Relaxed point defects in OsTeS (Pbca)

Each is one defect in a periodic cell, named by the atoms that it adds and removes. Nearby atoms may have rearranged, and its site needn't be the most stable one. Unless it was free, the lattice is the bulk crystal's, which may come from another functional.

One interstitial Os atom (Os33S32Te32, charge -2), loosely relaxed in r2SCAN+rVV10:
97
Lattice="0 12.2929 0 12.079 6.1464 0 0 6.1464 -12.1081" pbc="T T T"
S 3.964 11.281 -11.464
S 5.136 20.475 -11.424
S 9.811 11.159 -11.313
S 5.289 14.243 -11.33
S 11.272 14.234 -11.307
S 3.786 17.277 -11.302
S 9.804 17.317 -11.328
S 11.334 20.358 -11.319
Os 6.02 10.35 -10.685
Os 3.09 13.369 -10.675
Os 9.139 13.386 -10.669
Os 5.953 16.44 -10.673
Os 9.175 19.52 -10.67
Os 11.976 22.575 -10.669
Os 11.892 16.426 -10.62
Os 3.025 7.069 -10.538
Te 6.764 18.839 -9.967
Te 0.671 6.464 -9.886
Te 8.339 9.578 -9.93
Te 0.738 12.624 -9.941
Te 6.786 12.684 -9.94
Te 2.278 15.71 -9.941
Te 8.323 15.759 -9.941
Te 2.112 9.429 -9.724
Te 5.304 9.604 -8.252
Te 3.765 6.498 -8.158
Te 3.755 12.649 -8.241
Te 9.776 12.67 -8.217
Te 5.314 15.741 -8.236
Te 11.308 15.721 -8.186
Te 9.793 18.811 -8.226
Te 11.345 21.869 -8.219
Os 0.056 7.212 -7.457
Os 6.129 7.246 -7.493
Os 8.983 10.306 -7.487
Os 0.093 13.361 -7.493
Os 6.126 13.379 -7.502
Os 2.939 16.433 -7.495
Os 8.965 16.458 -7.474
Os 2.953 10.321 -7.434
S 8.308 8.088 -6.854
S 2.26 14.214 -6.873
S 6.797 17.32 -6.866
S 0.751 4.986 -6.841
S 2.251 8.08 -6.807
S 0.761 11.155 -6.826
S 6.795 11.155 -6.849
S 8.294 14.238 -6.847
S 5.298 7.298 -5.266
S 9.817 10.346 -5.254
S 5.287 13.423 -5.283
S 3.795 16.497 -5.301
S 9.832 16.489 -5.26
S 11.33 19.571 -5.259
S 3.785 10.363 -5.237
S 11.329 13.406 -5.24
Os 3.095 14.255 -4.677
Os 3.11 8.142 -4.612
Os 9.144 8.128 -4.621
Os 5.95 11.216 -4.615
Os 11.997 11.187 -4.613
Os 9.162 14.269 -4.633
Os 12 17.348 -4.607
Os 5.989 17.365 -4.649
Te 0.744 2.681 -3.858
Te 2.282 5.787 -3.947
Te 0.735 8.839 -3.874
Te 6.782 8.856 -3.89
Te 2.292 11.928 -3.866
Te 8.329 11.916 -3.886
Te 6.819 15.003 -3.921
Te 8.348 18.058 -3.892
Te 3.932 15.152 -2.39
Te 5.37 5.822 -2.219
Te 3.768 8.871 -2.167
Te 9.786 8.857 -2.178
Te 5.312 11.959 -2.167
Te 9.804 14.969 -2.166
Te 11.34 18.042 -2.167
Te 11.36 11.892 -2.146
Os 3.013 5.214 -1.565
Os 6.228 14.304 -1.489
Os 0.028 1.939 -1.422
Os 0.095 8.137 -1.436
Os 6.149 8.151 -1.442
Os 2.961 11.214 -1.431
Os 8.955 11.21 -1.442
Os 8.985 17.342 -1.441
S 6.853 4.2 -0.801
S 2.262 7.304 -0.803
S 8.313 7.275 -0.797
S 0.762 10.336 -0.779
S 6.794 10.367 -0.789
S 8.317 13.414 -0.781
S 0.88 4.132 -0.698
S 2.082 13.3 -0.643
Os 3.03 3.063 -0.001

One interstitial Os atom (Os33S32Te32, charge +1, atomic moments summing to 0.9 μB), loosely relaxed in r2SCAN+rVV10:
97
Lattice="0 12.2929 0 12.079 6.1464 0 0 6.1464 -12.1081" pbc="T T T"
Os 3.612 9.362 -11.832
S 4.016 11.49 -11.495
S 9.807 11.16 -11.327
S 11.294 14.235 -11.324
S 5.28 14.269 -11.326
S 3.787 17.274 -11.31
S 9.802 17.316 -11.325
S 5.353 20.304 -11.288
S 11.318 20.373 -11.321
Os 6.002 10.303 -10.681
Os 3.081 13.402 -10.663
Os 9.143 13.374 -10.678
Os 5.961 16.427 -10.661
Os 11.928 16.432 -10.658
Os 9.158 19.515 -10.665
Os 11.974 22.59 -10.674
Os 3.095 7.091 -10.58
Te 0.696 6.491 -9.919
Te 8.35 9.593 -9.926
Te 0.718 12.652 -9.945
Te 6.785 12.679 -9.933
Te 2.266 15.747 -9.93
Te 8.337 15.737 -9.941
Te 6.831 18.756 -9.888
Te 2.145 9.478 -9.81
Te 3.761 6.494 -8.171
Te 5.308 9.588 -8.23
Te 3.737 12.658 -8.227
Te 9.778 12.668 -8.219
Te 5.309 15.727 -8.22
Te 11.323 15.731 -8.202
Te 9.796 18.809 -8.214
Te 11.345 21.878 -8.218
Os 0.067 7.218 -7.481
Os 6.134 7.224 -7.482
Os 2.941 10.302 -7.469
Os 8.976 10.302 -7.486
Os 0.088 13.364 -7.494
Os 6.115 13.358 -7.497
Os 2.931 16.439 -7.487
Os 8.964 16.447 -7.484
S 2.25 14.221 -6.87
S 8.289 14.226 -6.85
S 0.743 4.996 -6.848
S 2.248 8.077 -6.83
S 8.304 8.082 -6.847
S 0.749 11.15 -6.839
S 6.789 11.145 -6.846
S 6.79 17.296 -6.85
S 5.281 7.29 -5.264
S 3.773 10.347 -5.256
S 9.809 10.339 -5.259
S 5.274 13.409 -5.278
S 11.308 13.416 -5.258
S 3.779 16.493 -5.285
S 9.815 16.487 -5.264
S 11.314 19.56 -5.269
Os 3.09 14.255 -4.655
Os 3.092 8.136 -4.619
Os 9.137 8.121 -4.619
Os 5.943 11.203 -4.614
Os 11.982 11.197 -4.622
Os 9.132 14.269 -4.621
Os 5.957 17.35 -4.633
Os 11.987 17.344 -4.614
Te 0.701 2.679 -3.902
Te 2.27 5.777 -3.945
Te 0.711 8.831 -3.889
Te 6.766 8.838 -3.894
Te 2.281 11.9 -3.889
Te 8.323 11.902 -3.893
Te 6.769 14.985 -3.91
Te 8.335 18.048 -3.903
Te 3.787 15.035 -2.335
Te 5.348 5.8 -2.223
Te 9.773 8.839 -2.172
Te 3.74 8.86 -2.175
Te 5.309 11.916 -2.162
Te 11.34 11.907 -2.168
Te 9.78 14.978 -2.173
Te 11.345 18.058 -2.168
Os 2.982 5.131 -1.52
Os 0.062 1.989 -1.433
Os 0.074 8.133 -1.439
Os 6.115 8.143 -1.441
Os 2.948 11.216 -1.423
Os 8.961 11.202 -1.44
Os 6.127 14.292 -1.445
Os 8.972 17.344 -1.449
S 0.735 4.223 -0.777
S 6.829 4.2 -0.814
S 2.244 7.313 -0.811
S 8.303 7.273 -0.8
S 0.748 10.358 -0.786
S 6.795 10.355 -0.783
S 8.304 13.418 -0.791
S 2.203 13.456 -0.774

One interstitial Os atom (Os33S32Te32, charge +3, atomic moments summing to 0.9 μB), loosely relaxed in r2SCAN+rVV10:
97
Lattice="0 12.2929 0 12.079 6.1464 0 0 6.1464 -12.1081" pbc="T T T"
S 5.111 20.535 -11.592
S 9.792 11.124 -11.32
S 3.737 11.212 -11.342
S 5.26 14.194 -11.349
S 11.324 14.232 -11.324
S 3.809 17.31 -11.306
S 9.835 17.29 -11.322
S 11.329 20.389 -11.322
Os 3.115 7.293 -10.677
Os 5.878 10.347 -10.711
Os 9.159 13.337 -10.682
Os 3.085 13.393 -10.684
Os 5.968 16.339 -10.68
Os 11.993 16.455 -10.68
Os 9.195 19.495 -10.664
Os 11.989 22.6 -10.677
Te 8.371 15.663 -9.952
Te 2.284 15.762 -9.959
Te 0.712 6.532 -9.95
Te 2.256 9.646 -9.919
Te 8.29 9.55 -9.943
Te 0.716 12.692 -9.945
Te 6.782 12.688 -9.949
Te 7.004 18.5 -9.812
Os 5.362 7.982 -9.414
Te 5.28 15.69 -8.253
Te 5.223 10.04 -8.155
Te 9.801 12.634 -8.228
Te 3.688 12.763 -8.214
Te 11.367 15.739 -8.227
Te 9.838 18.781 -8.207
Te 11.336 21.882 -8.227
Te 3.651 6.507 -8.148
Os 0.086 7.232 -7.487
Os 8.944 10.284 -7.467
Os 0.088 13.382 -7.478
Os 6.123 13.368 -7.482
Os 8.99 16.393 -7.489
Os 2.911 16.451 -7.49
Os 2.857 10.395 -7.431
Os 6.253 6.939 -7.249
S 8.318 14.189 -6.853
S 6.885 17.112 -6.855
S 0.729 5.004 -6.847
S 8.33 7.992 -6.776
S 2.212 8.157 -6.82
S 0.714 11.176 -6.825
S 2.229 14.264 -6.836
S 6.893 11.212 -6.744
S 5.265 13.436 -5.272
S 11.318 13.414 -5.261
S 3.767 16.516 -5.293
S 9.834 16.473 -5.26
S 5.235 7.377 -5.208
S 9.821 10.338 -5.249
S 3.738 10.39 -5.21
S 11.331 19.572 -5.243
Os 5.994 17.395 -4.749
Os 3.085 8.147 -4.604
Os 9.161 8.122 -4.6
Os 5.962 11.226 -4.599
Os 11.986 11.203 -4.618
Os 3.092 14.286 -4.626
Os 9.142 14.262 -4.623
Os 11.985 17.348 -4.607
Te 0.713 2.693 -3.883
Te 2.278 5.77 -3.902
Te 0.703 8.837 -3.878
Te 6.788 8.864 -3.857
Te 2.269 11.927 -3.858
Te 8.342 11.91 -3.86
Te 6.77 14.998 -3.939
Te 8.35 18.053 -3.906
Te 5.31 5.783 -2.2
Te 3.734 8.845 -2.152
Te 5.305 11.904 -2.155
Te 11.349 11.907 -2.164
Te 3.731 15.001 -2.222
Te 9.778 14.969 -2.164
Te 11.34 18.047 -2.157
Te 9.791 8.833 -2.149
Os 2.94 5.062 -1.46
Os 6.119 14.29 -1.494
Os 0.086 1.976 -1.426
Os 0.077 8.13 -1.434
Os 6.119 8.122 -1.443
Os 2.931 11.214 -1.415
Os 8.978 11.192 -1.425
Os 8.959 17.334 -1.446
S 0.754 4.203 -0.797
S 6.799 4.211 -0.848
S 2.252 7.276 -0.808
S 8.31 7.26 -0.803
S 0.749 10.349 -0.791
S 6.803 10.329 -0.787
S 2.234 13.404 -0.799
S 8.313 13.409 -0.778

One interstitial Os atom (Os33S32Te32, charge -1, atomic moments summing to 0.8 μB), loosely relaxed in r2SCAN+rVV10:
97
Lattice="0 12.2929 0 12.079 6.1464 0 0 6.1464 -12.1081" pbc="T T T"
S 3.944 11.27 -11.44
S 5.151 20.467 -11.412
S 9.807 11.159 -11.312
S 5.293 14.242 -11.326
S 11.283 14.232 -11.307
S 3.78 17.274 -11.303
S 9.809 17.314 -11.323
S 11.328 20.357 -11.319
Os 6.01 10.355 -10.686
Os 3.088 13.366 -10.678
Os 9.145 13.387 -10.667
Os 5.95 16.443 -10.672
Os 9.17 19.518 -10.666
Os 11.976 22.573 -10.664
Os 11.917 16.425 -10.617
Os 3.016 7.075 -10.544
Te 6.764 18.836 -9.962
Te 0.664 6.462 -9.887
Te 8.339 9.581 -9.933
Te 0.732 12.636 -9.939
Te 6.789 12.688 -9.936
Te 2.277 15.713 -9.939
Te 8.323 15.76 -9.943
Te 2.122 9.443 -9.731
Te 3.764 6.498 -8.159
Te 5.316 9.606 -8.247
Te 3.751 12.656 -8.238
Te 9.776 12.671 -8.213
Te 5.316 15.741 -8.232
Te 11.308 15.726 -8.18
Te 9.79 18.812 -8.22
Te 11.343 21.869 -8.214
Os 0.062 7.215 -7.461
Os 6.129 7.246 -7.492
Os 8.98 10.306 -7.488
Os 0.092 13.361 -7.492
Os 6.122 13.377 -7.498
Os 2.939 16.435 -7.494
Os 8.962 16.456 -7.478
Os 2.955 10.314 -7.447
S 8.307 8.087 -6.852
S 2.258 14.216 -6.869
S 6.796 17.319 -6.866
S 0.749 4.987 -6.842
S 2.255 8.077 -6.81
S 0.762 11.154 -6.83
S 6.797 11.156 -6.845
S 8.293 14.235 -6.848
S 5.297 7.3 -5.265
S 9.818 10.346 -5.256
S 5.285 13.424 -5.279
S 3.792 16.503 -5.3
S 9.83 16.491 -5.263
S 11.328 19.568 -5.262
S 3.789 10.363 -5.241
S 11.33 13.409 -5.242
Os 3.091 14.265 -4.665
Os 3.107 8.146 -4.614
Os 9.146 8.127 -4.62
Os 5.956 11.218 -4.613
Os 11.996 11.19 -4.613
Os 9.162 14.27 -4.633
Os 12.002 17.347 -4.61
Os 5.985 17.365 -4.647
Te 0.731 2.681 -3.865
Te 2.284 5.789 -3.948
Te 0.731 8.838 -3.875
Te 6.782 8.855 -3.891
Te 2.295 11.923 -3.873
Te 8.337 11.915 -3.886
Te 6.819 15.001 -3.93
Te 8.35 18.056 -3.895
Te 3.93 15.144 -2.393
Te 5.382 5.825 -2.219
Te 3.771 8.865 -2.169
Te 9.788 8.851 -2.176
Te 5.311 11.947 -2.167
Te 9.798 14.968 -2.167
Te 11.338 18.039 -2.172
Te 11.358 11.896 -2.15
Os 3.027 5.213 -1.558
Os 6.211 14.303 -1.495
Os 0.04 1.934 -1.422
Os 0.093 8.136 -1.433
Os 6.149 8.153 -1.44
Os 2.955 11.21 -1.433
Os 8.96 11.207 -1.438
Os 8.983 17.343 -1.44
S 6.844 4.203 -0.802
S 2.264 7.308 -0.805
S 8.32 7.277 -0.794
S 0.752 10.337 -0.778
S 6.796 10.37 -0.787
S 8.317 13.414 -0.78
S 0.87 4.138 -0.711
S 2.1 13.299 -0.663
Os 3.028 3.054 -0.018

One interstitial Te atom (Os32S32Te33, charge +2), loosely relaxed in r2SCAN+rVV10:
97
Lattice="0 12.2929 0 12.079 6.1464 0 0 6.1464 -12.1081" pbc="T T T"
S 9.728 16.138 -11.588
S 10.431 18.061 -11.579
S 3.784 11.132 -11.316
S 9.815 11.093 -11.282
Te 11.419 13.986 -11.277
S 5.294 14.197 -11.308
S 3.819 17.289 -11.307
S 5.315 20.348 -11.31
S 11.379 20.476 -11.305
Os 3.18 7.2 -10.65
Os 5.942 10.268 -10.655
Os 3.136 13.348 -10.66
Os 12.009 16.446 -10.65
Os 9.064 13.238 -10.577
Os 5.962 16.41 -10.65
Os 9.164 19.611 -10.631
Os 12.056 22.552 -10.625
Te 2.334 9.577 -9.915
Te 8.308 9.613 -9.882
Te 6.704 12.605 -9.901
Te 0.806 12.707 -9.873
Te 2.349 15.709 -9.923
Te 6.813 18.784 -9.931
Te 0.918 6.376 -9.766
Te 8.197 15.578 -9.747
Te 3.808 6.497 -8.19
Te 5.33 9.558 -8.194
Te 3.771 12.643 -8.193
Te 9.81 12.624 -8.157
Te 5.317 15.714 -8.179
Te 11.391 15.721 -8.172
Te 9.806 18.804 -8.203
Te 11.372 21.859 -8.188
Os 6.166 7.191 -7.473
Os 2.959 10.276 -7.471
Os 0.109 13.342 -7.476
Os 6.136 13.346 -7.461
Os 2.962 16.425 -7.472
Os 9.005 16.423 -7.462
Os 0.124 7.198 -7.435
Os 8.995 10.28 -7.449
S 0.785 4.972 -6.823
S 2.297 8.056 -6.82
S 8.323 8.05 -6.84
S 0.787 11.13 -6.826
S 6.812 11.122 -6.822
S 2.287 14.202 -6.835
S 8.324 14.191 -6.802
S 6.819 17.274 -6.817
S 11.341 19.514 -5.259
S 5.313 7.232 -5.245
S 3.806 10.302 -5.239
S 9.851 10.292 -5.243
S 5.314 13.379 -5.232
S 11.345 13.393 -5.235
S 3.81 16.449 -5.243
S 9.845 16.447 -5.233
Os 3.134 8.081 -4.603
Os 9.156 8.062 -4.624
Os 5.982 11.156 -4.591
Os 12.028 11.155 -4.627
Os 3.139 14.225 -4.617
Os 9.168 14.23 -4.584
Os 5.982 17.305 -4.598
Os 12.02 17.293 -4.61
Te 0.766 2.643 -3.946
Te 2.328 5.713 -3.886
Te 0.76 8.787 -3.878
Te 6.784 8.778 -3.876
Te 2.322 11.859 -3.88
Te 8.347 11.872 -3.897
Te 6.787 14.937 -3.867
Te 8.351 17.997 -3.868
Te 5.335 5.713 -2.153
Te 9.826 8.739 -2.249
Te 3.77 8.788 -2.153
Te 5.336 11.868 -2.155
Te 11.402 11.878 -2.237
Te 3.777 14.937 -2.166
Te 9.814 14.944 -2.151
Te 11.384 17.981 -2.187
Os 0.148 1.916 -1.534
Os 9.001 11.143 -1.471
Os 2.962 5.009 -1.431
Os 0.112 8.099 -1.426
Os 6.144 8.078 -1.418
Os 2.974 11.159 -1.422
Os 6.146 14.237 -1.42
Os 9.004 17.298 -1.415
S 0.806 4.137 -0.834
S 6.812 4.161 -0.772
S 2.293 7.231 -0.786
S 8.304 7.207 -0.762
S 0.8 10.32 -0.77
S 6.788 10.299 -0.78
S 2.325 13.374 -0.798
S 8.297 13.408 -0.782

One interstitial Te atom (Os32S32Te33, charge +4), loosely relaxed in r2SCAN+rVV10:
97
Lattice="0 12.2929 0 12.079 6.1464 0 0 6.1464 -12.1081" pbc="T T T"
Te 5.428 19.059 -11.759
S 3.773 11.254 -11.363
S 9.854 17.361 -11.353
S 11.328 20.421 -11.351
S 9.814 11.201 -11.348
S 5.257 14.289 -11.345
S 11.313 14.259 -11.35
S 3.547 17.148 -11.314
Os 3.068 7.195 -10.665
Os 5.959 10.461 -10.727
Os 3.098 13.406 -10.679
Os 9.145 13.418 -10.707
Os 5.92 16.519 -10.746
Os 11.983 16.466 -10.695
Os 9.192 19.561 -10.678
Os 11.978 22.622 -10.685
S 4.914 8.577 -10.273
Te 8.341 9.669 -9.951
Te 0.724 12.691 -9.956
Te 8.349 15.77 -9.993
Te 0.667 6.553 -9.929
Te 2.235 9.671 -9.914
Te 6.796 12.765 -9.945
Te 2.201 15.699 -9.873
Te 7.078 18.706 -9.594
Te 3.757 12.7 -8.226
Te 9.793 12.711 -8.239
Te 5.298 15.765 -8.223
Te 11.341 15.776 -8.224
Te 9.856 18.866 -8.192
Te 11.357 21.921 -8.216
Te 3.738 6.522 -8.145
Te 5.378 9.694 -8.057
Os 0.081 7.261 -7.494
Os 2.937 10.326 -7.485
Os 8.991 10.345 -7.496
Os 0.118 13.401 -7.497
Os 6.143 13.428 -7.515
Os 2.927 16.46 -7.48
Os 8.953 16.508 -7.523
Os 6.155 7.253 -7.384
S 0.761 11.178 -6.86
S 8.308 14.281 -6.883
S 0.756 5.035 -6.845
S 2.245 8.113 -6.846
S 8.328 8.132 -6.821
S 6.884 11.255 -6.846
S 2.274 14.245 -6.845
S 6.782 17.313 -6.806
S 3.776 10.346 -5.27
S 9.84 10.352 -5.263
S 5.279 13.427 -5.298
S 11.321 13.426 -5.274
S 3.772 16.495 -5.255
S 9.822 16.508 -5.286
S 11.342 19.585 -5.266
S 5.262 7.286 -5.216
Os 5.974 11.191 -4.683
Os 9.152 14.285 -4.657
Os 3.097 8.129 -4.627
Os 9.156 8.134 -4.625
Os 11.999 11.211 -4.631
Os 3.107 14.273 -4.624
Os 5.942 17.348 -4.619
Os 11.992 17.357 -4.64
Te 6.782 15.011 -3.987
Te 0.733 2.696 -3.895
Te 2.291 5.761 -3.896
Te 0.718 8.841 -3.912
Te 6.777 8.825 -3.907
Te 2.278 11.914 -3.918
Te 8.352 11.908 -3.919
Te 8.331 18.058 -3.905
Te 5.274 11.829 -2.373
Te 5.315 5.753 -2.17
Te 3.731 8.808 -2.188
Te 9.79 8.832 -2.18
Te 11.369 11.908 -2.19
Te 3.774 14.98 -2.185
Te 9.812 14.999 -2.211
Te 11.339 18.063 -2.192
Os 6.203 14.218 -1.588
Os 0.084 8.136 -1.451
Os 2.902 11.179 -1.473
Os 8.998 11.204 -1.452
Os 8.97 17.346 -1.461
Os 0.083 1.987 -1.444
Os 2.945 5.052 -1.441
Os 6.123 8.123 -1.441
S 6.83 10.318 -0.872
S 8.398 13.43 -0.855
S 6.797 4.142 -0.822
S 0.761 4.203 -0.811
S 2.255 7.274 -0.81
S 8.303 7.265 -0.824
S 0.73 10.353 -0.817
S 2.233 13.407 -0.828

One interstitial S atom (Os32S33Te32, charge +2), loosely relaxed in r2SCAN+rVV10:
97
Lattice="0 12.2929 0 12.079 6.1464 0 0 6.1464 -12.1081" pbc="T T T"
S 5.31 19.41 -11.956
S 3.768 11.233 -11.344
S 9.815 11.185 -11.328
S 5.272 14.254 -11.326
S 11.327 14.253 -11.333
S 3.694 17.206 -11.302
S 9.814 17.334 -11.329
S 11.311 20.406 -11.334
Os 3.123 7.23 -10.703
Os 5.942 10.431 -10.669
Os 3.09 13.391 -10.677
Os 9.168 13.405 -10.686
Os 11.992 16.467 -10.684
Os 9.126 19.555 -10.678
Os 11.995 22.618 -10.681
Os 5.964 16.428 -10.634
S 5.102 8.444 -10.417
Te 0.718 6.548 -9.939
Te 2.261 9.649 -9.935
Te 8.332 9.652 -9.938
Te 0.717 12.694 -9.949
Te 6.8 12.756 -9.942
Te 2.263 15.735 -9.915
Te 8.359 15.752 -9.948
Te 6.89 18.722 -9.796
Te 3.752 6.514 -8.165
Te 3.755 12.694 -8.229
Te 9.806 12.699 -8.231
Te 5.309 15.75 -8.207
Te 11.356 15.769 -8.222
Te 9.805 18.85 -8.213
Te 11.358 21.913 -8.222
Te 5.363 9.663 -8.063
Os 0.099 7.248 -7.497
Os 2.945 10.319 -7.487
Os 8.989 10.334 -7.491
Os 0.092 13.394 -7.501
Os 6.14 13.401 -7.502
Os 2.934 16.463 -7.481
Os 8.979 16.478 -7.501
Os 6.156 7.233 -7.422
S 0.756 11.172 -6.854
S 2.263 14.238 -6.859
S 8.315 14.258 -6.871
S 0.757 5.024 -6.848
S 2.262 8.105 -6.846
S 8.318 8.11 -6.83
S 6.861 11.226 -6.833
S 6.794 17.304 -6.827
S 3.774 10.349 -5.256
S 9.831 10.35 -5.26
S 5.28 13.429 -5.285
S 11.331 13.425 -5.273
S 3.775 16.499 -5.261
S 9.823 16.505 -5.27
S 11.326 19.575 -5.267
S 5.28 7.285 -5.23
Os 5.972 11.196 -4.652
Os 9.154 14.279 -4.652
Os 3.1 8.13 -4.618
Os 9.148 8.131 -4.618
Os 11.997 11.209 -4.626
Os 3.092 14.278 -4.632
Os 5.952 17.361 -4.624
Os 11.995 17.355 -4.626
Te 6.786 15.012 -3.982
Te 0.715 2.69 -3.9
Te 2.288 5.763 -3.898
Te 0.722 8.837 -3.899
Te 6.774 8.833 -3.887
Te 2.283 11.913 -3.903
Te 8.344 11.909 -3.906
Te 8.331 18.057 -3.891
Te 5.293 11.842 -2.289
Te 5.313 5.763 -2.166
Te 3.736 8.821 -2.171
Te 9.781 8.837 -2.17
Te 11.353 11.91 -2.18
Te 3.732 15.005 -2.219
Te 9.79 14.991 -2.197
Te 11.339 18.055 -2.177
Os 6.12 14.259 -1.579
Os 2.921 11.186 -1.456
Os 0.08 1.982 -1.44
Os 2.936 5.061 -1.447
Os 0.075 8.137 -1.445
Os 6.116 8.135 -1.43
Os 8.981 11.209 -1.449
Os 8.969 17.345 -1.442
S 0.753 4.207 -0.806
S 6.767 4.165 -0.787
S 2.253 7.276 -0.803
S 8.307 7.272 -0.801
S 0.747 10.352 -0.802
S 6.799 10.358 -0.794
S 2.24 13.407 -0.833
S 8.348 13.425 -0.841

One interstitial S atom (Os32S33Te32, charge +4), loosely relaxed in r2SCAN+rVV10:
97
Lattice="0 12.2929 0 12.079 6.1464 0 0 6.1464 -12.1081" pbc="T T T"
S 11.058 14.328 -11.521
S 3.86 11.227 -11.38
S 9.794 11.137 -11.342
S 5.293 14.24 -11.331
S 3.821 17.28 -11.342
S 9.79 17.336 -11.315
S 11.317 20.321 -11.35
S 5.323 20.392 -11.342
Os 3.214 7.205 -10.691
Os 5.976 10.315 -10.687
Os 3.127 13.364 -10.685
Os 9.171 13.411 -10.709
Os 5.964 16.45 -10.679
Os 9.148 19.529 -10.672
Os 11.965 22.522 -10.717
Os 11.958 16.429 -10.643
Te 2.49 9.685 -9.992
Te 1.034 6.096 -9.921
Te 8.331 9.607 -9.942
Te 0.757 12.674 -9.927
Te 6.767 12.686 -9.939
Te 2.328 15.669 -9.949
Te 8.311 15.76 -9.916
Te 6.775 18.83 -9.942
S 0.419 8.338 -9.498
Te 3.802 6.54 -8.208
Te 5.343 9.631 -8.207
Te 3.767 12.7 -8.217
Te 9.769 12.689 -8.223
Te 5.305 15.764 -8.223
Te 9.752 18.88 -8.203
Te 11.325 21.883 -8.226
Te 11.244 15.986 -7.974
Os 0.082 7.27 -7.511
Os 6.136 7.258 -7.481
Os 2.944 10.349 -7.477
Os 8.972 10.332 -7.492
Os 0.091 13.389 -7.477
Os 6.129 13.399 -7.487
Os 2.92 16.476 -7.5
Os 8.887 16.493 -7.449
S 0.743 5.03 -6.844
S 2.298 8.113 -6.837
S 8.287 8.129 -6.84
S 6.798 11.189 -6.836
S 0.846 11.25 -6.77
S 2.259 14.259 -6.849
S 8.269 14.26 -6.838
S 6.75 17.337 -6.833
S 5.282 7.285 -5.256
S 9.804 10.358 -5.262
S 5.272 13.423 -5.267
S 11.288 13.437 -5.252
S 3.767 16.498 -5.266
S 11.308 19.581 -5.254
S 3.781 10.348 -5.249
S 9.769 16.517 -5.207
Os 3.102 8.13 -4.625
Os 9.133 8.136 -4.625
Os 5.943 11.206 -4.618
Os 11.985 11.21 -4.629
Os 3.09 14.279 -4.62
Os 9.127 14.271 -4.622
Os 5.939 17.353 -4.62
Os 11.992 17.365 -4.606
Te 0.71 2.695 -3.902
Te 2.284 5.759 -3.898
Te 0.726 8.84 -3.899
Te 6.748 8.837 -3.893
Te 2.297 11.91 -3.875
Te 8.318 11.905 -3.89
Te 6.745 14.978 -3.897
Te 8.301 18.068 -3.88
Te 5.303 5.756 -2.181
Te 3.743 8.825 -2.173
Te 9.753 8.831 -2.206
Te 5.311 11.9 -2.169
Te 11.342 11.896 -2.172
Te 3.753 14.98 -2.18
Te 9.77 14.965 -2.172
Te 11.332 18.036 -2.16
Os 0.076 8.105 -1.455
Os 0.062 1.962 -1.395
Os 2.936 5.045 -1.448
Os 6.117 8.118 -1.433
Os 2.939 11.185 -1.437
Os 8.978 11.186 -1.436
Os 6.125 14.268 -1.443
Os 8.955 17.337 -1.441
S 0.771 4.194 -0.787
S 6.795 4.191 -0.812
S 8.262 7.246 -0.822
S 2.27 7.264 -0.815
S 0.754 10.317 -0.827
S 6.797 10.34 -0.8
S 2.299 13.401 -0.806
S 8.305 13.408 -0.802

One interstitial S atom (Os32S33Te32, charge -2), loosely relaxed in r2SCAN+rVV10:
97
Lattice="0 12.2929 0 12.079 6.1464 0 0 6.1464 -12.1081" pbc="T T T"
S 3.03 9.158 -12.052
S 9.817 11.17 -11.32
S 3.94 11.421 -11.31
S 5.295 14.283 -11.322
S 11.291 14.253 -11.322
S 3.786 17.285 -11.329
S 9.805 17.324 -11.328
S 5.369 20.365 -11.313
S 11.327 20.39 -11.312
Os 3.102 7.169 -10.691
Os 6.002 10.336 -10.671
Os 9.151 13.388 -10.673
Os 3.13 13.472 -10.663
Os 5.961 16.454 -10.675
Os 11.916 16.462 -10.673
Os 9.171 19.535 -10.667
Os 11.974 22.608 -10.684
Te 0.724 6.514 -9.933
Te 8.345 9.599 -9.932
Te 0.769 12.659 -9.93
Te 6.789 12.695 -9.931
Te 2.256 15.755 -9.905
Te 8.327 15.752 -9.937
Te 6.798 18.821 -9.94
Te 2.144 9.559 -9.767
Te 3.762 6.526 -8.211
Te 5.313 9.617 -8.235
Te 3.766 12.693 -8.223
Te 9.798 12.673 -8.224
Te 11.326 15.738 -8.214
Te 5.305 15.752 -8.232
Te 9.809 18.819 -8.223
Te 11.345 21.894 -8.223
Os 0.085 7.234 -7.483
Os 6.133 7.246 -7.5
Os 8.979 10.319 -7.486
Os 0.098 13.39 -7.487
Os 6.137 13.39 -7.489
Os 2.932 16.476 -7.477
Os 8.969 16.469 -7.481
Os 2.953 10.347 -7.447
S 2.252 14.254 -6.856
S 0.76 5.023 -6.838
S 2.253 8.109 -6.831
S 8.301 8.102 -6.85
S 0.767 11.178 -6.833
S 6.807 11.168 -6.842
S 8.297 14.25 -6.848
S 6.804 17.32 -6.849
S 5.284 7.267 -5.274
S 9.824 10.331 -5.259
S 5.281 13.407 -5.274
S 11.319 13.407 -5.262
S 3.79 16.474 -5.272
S 9.827 16.479 -5.262
S 11.321 19.562 -5.266
S 3.8 10.331 -5.248
Os 3.097 14.235 -4.653
Os 3.115 8.108 -4.632
Os 9.145 8.115 -4.622
Os 5.951 11.194 -4.622
Os 11.992 11.187 -4.614
Os 9.153 14.26 -4.627
Os 11.988 17.338 -4.621
Os 5.962 17.352 -4.628
Te 0.736 2.673 -3.875
Te 2.284 5.763 -3.902
Te 0.74 8.828 -3.878
Te 6.777 8.834 -3.886
Te 2.283 11.889 -3.889
Te 8.319 11.908 -3.886
Te 6.791 14.992 -3.892
Te 8.327 18.051 -3.885
Te 3.874 15.034 -2.305
Te 5.318 5.777 -2.181
Te 3.789 8.82 -2.2
Te 9.781 8.839 -2.178
Te 5.279 11.924 -2.18
Te 11.339 11.899 -2.167
Te 9.797 14.974 -2.171
Te 11.335 18.029 -2.181
Os 2.941 5.137 -1.457
Os 2.915 11.103 -1.45
Os 0.04 1.95 -1.44
Os 0.085 8.126 -1.436
Os 6.155 8.12 -1.426
Os 8.959 11.195 -1.443
Os 6.206 14.271 -1.436
Os 8.977 17.34 -1.436
S 0.709 4.212 -0.794
S 6.831 4.189 -0.792
S 2.264 7.294 -0.785
S 8.31 7.265 -0.79
S 0.75 10.293 -0.789
S 6.8 10.34 -0.798
S 2.077 13.138 -0.814
S 8.322 13.406 -0.784
